Relaxed point defects in CoIr3 (I4/mmm)

Each is one defect in a periodic cell, named by the atoms that it adds and removes. Nearby atoms may have rearranged, and its site needn't be the most stable one. Unless it was free, the lattice is the bulk crystal's, which may come from another functional.

Sc in place of one Co atom (Co15Ir48Sc, net moment 38.4 μB), relaxed in r2SCAN:
64
Lattice="0 7.6085 7.4943 7.6085 0 7.4943 15.2169 15.2169 14.9886" pbc="T T T"
Co 1.906 1.905 3.752
Ir 3.807 1.905 5.62
Ir 1.906 3.806 5.62
Ir 5.69 1.924 7.496
Co 3.808 3.806 7.496
Ir 1.926 5.689 7.496
Ir 5.708 5.706 7.496
Sc 0.004 7.61 7.496
Ir 5.71 3.807 9.371
Ir 3.808 5.708 9.371
Ir 7.612 5.708 9.365
Ir 5.71 7.611 9.365
Ir 3.809 9.513 9.371
Ir 7.612 3.807 11.243
Co 5.71 5.709 11.239
Co 9.514 5.708 11.239
Ir 3.808 7.611 11.243
Ir 7.613 7.611 11.234
Co 5.71 9.513 11.239
Co 9.515 9.513 11.239
Ir 3.808 11.415 11.243
Ir 7.612 11.415 11.243
Ir 7.613 5.686 13.073
Ir 11.417 5.708 13.115
Ir 5.688 7.611 13.073
Ir 9.537 7.611 13.073
Ir 13.319 7.611 13.121
Ir 7.612 9.535 13.073
Ir 11.417 9.513 13.115
Ir 5.71 11.415 13.115
Ir 9.515 11.415 13.115
Ir 7.612 13.317 13.121
Co 11.407 7.611 14.99
Ir 9.535 9.533 14.99
Ir 13.317 9.515 14.99
Co 7.613 11.406 14.99
Co 11.416 11.415 14.99
Ir 9.517 13.315 14.99
Ir 13.299 13.297 14.99
Ir 15.221 9.513 16.859
Ir 9.515 11.415 16.865
Ir 13.318 11.414 16.865
Ir 11.416 13.317 16.865
Ir 15.221 13.294 16.907
Ir 9.515 15.219 16.859
Ir 13.296 15.219 16.907
Ir 17.145 15.219 16.907
Ir 11.416 17.122 16.866
Ir 15.221 17.144 16.907
Co 13.319 13.317 18.741
Co 17.123 13.317 18.741
Ir 11.417 15.219 18.737
Ir 15.221 15.219 18.746
Co 13.318 17.121 18.741
Ir 11.417 19.023 18.737
Ir 19.024 13.317 20.609
Ir 17.123 15.219 20.615
Ir 15.221 17.121 20.615
Ir 13.318 19.023 20.609
Co 15.221 15.219 22.484
Co 19.034 15.219 22.484
Ir 17.125 17.123 22.484
Co 15.221 19.032 22.484
Ir 17.123 19.023 24.36

Sc in place of one Ir atom (Co16Ir47Sc, net moment 41.6 μB), relaxed in r2SCAN:
64
Lattice="0 7.6085 7.4943 7.6085 0 7.4943 15.2169 15.2169 14.9886" pbc="T T T"
Co 1.945 1.945 3.747
Ir 3.804 3.804 3.747
Ir 5.707 0 5.622
Ir 3.802 1.902 5.616
Ir 1.902 3.802 5.616
Ir 0 5.707 5.622
Ir 5.702 1.906 7.491
Co 3.804 3.804 7.494
Co 7.608 3.804 7.494
Ir 1.906 5.702 7.491
Ir 5.702 5.702 7.498
Co 3.804 7.608 7.494
Ir 7.608 1.929 9.337
Ir 1.929 7.608 9.337
Ir 9.511 3.802 9.372
Ir 7.608 5.707 9.367
Ir 5.707 7.608 9.367
Ir 9.51 7.608 9.367
Ir 3.802 9.511 9.372
Ir 7.608 9.51 9.367
Co 5.708 5.708 11.241
Co 9.509 5.708 11.241
Ir 7.608 7.608 11.241
Co 5.708 9.509 11.241
Co 9.509 9.509 11.241
Ir 11.413 11.413 11.241
Ir 11.415 5.706 13.111
Ir 9.51 7.608 13.116
Ir 13.288 7.608 13.146
Ir 7.608 9.51 13.116
Ir 11.415 9.511 13.111
Ir 5.706 11.415 13.111
Ir 9.511 11.415 13.111
Ir 7.608 13.288 13.146
Ir 9.515 9.515 14.985
Ir 13.311 9.515 14.992
Co 11.413 11.413 14.989
Co 15.217 11.413 14.989
Ir 9.515 13.311 14.992
Ir 13.311 13.311 14.985
Co 11.413 15.217 14.989
Co 15.217 15.217 15.017
Ir 15.217 13.288 16.831
Ir 13.288 15.217 16.831
Ir 13.315 11.415 16.867
Ir 17.119 11.415 16.867
Ir 11.415 13.315 16.867
Ir 11.415 17.119 16.867
Ir 15.217 11.436 18.736
Co 13.272 13.272 18.736
Co 17.162 13.272 18.736
Ir 11.436 15.217 18.736
Sc 15.217 15.217 18.736
Ir 18.998 15.217 18.736
Co 13.272 17.162 18.736
Ir 15.217 18.998 18.736
Ir 19.019 13.315 20.605
Ir 17.146 15.217 20.641
Ir 15.217 17.146 20.641
Ir 13.315 19.019 20.605
Co 15.217 15.217 22.455
Ir 17.123 17.123 22.487
Ir 20.923 19.019 24.361
Ir 19.019 20.923 24.361
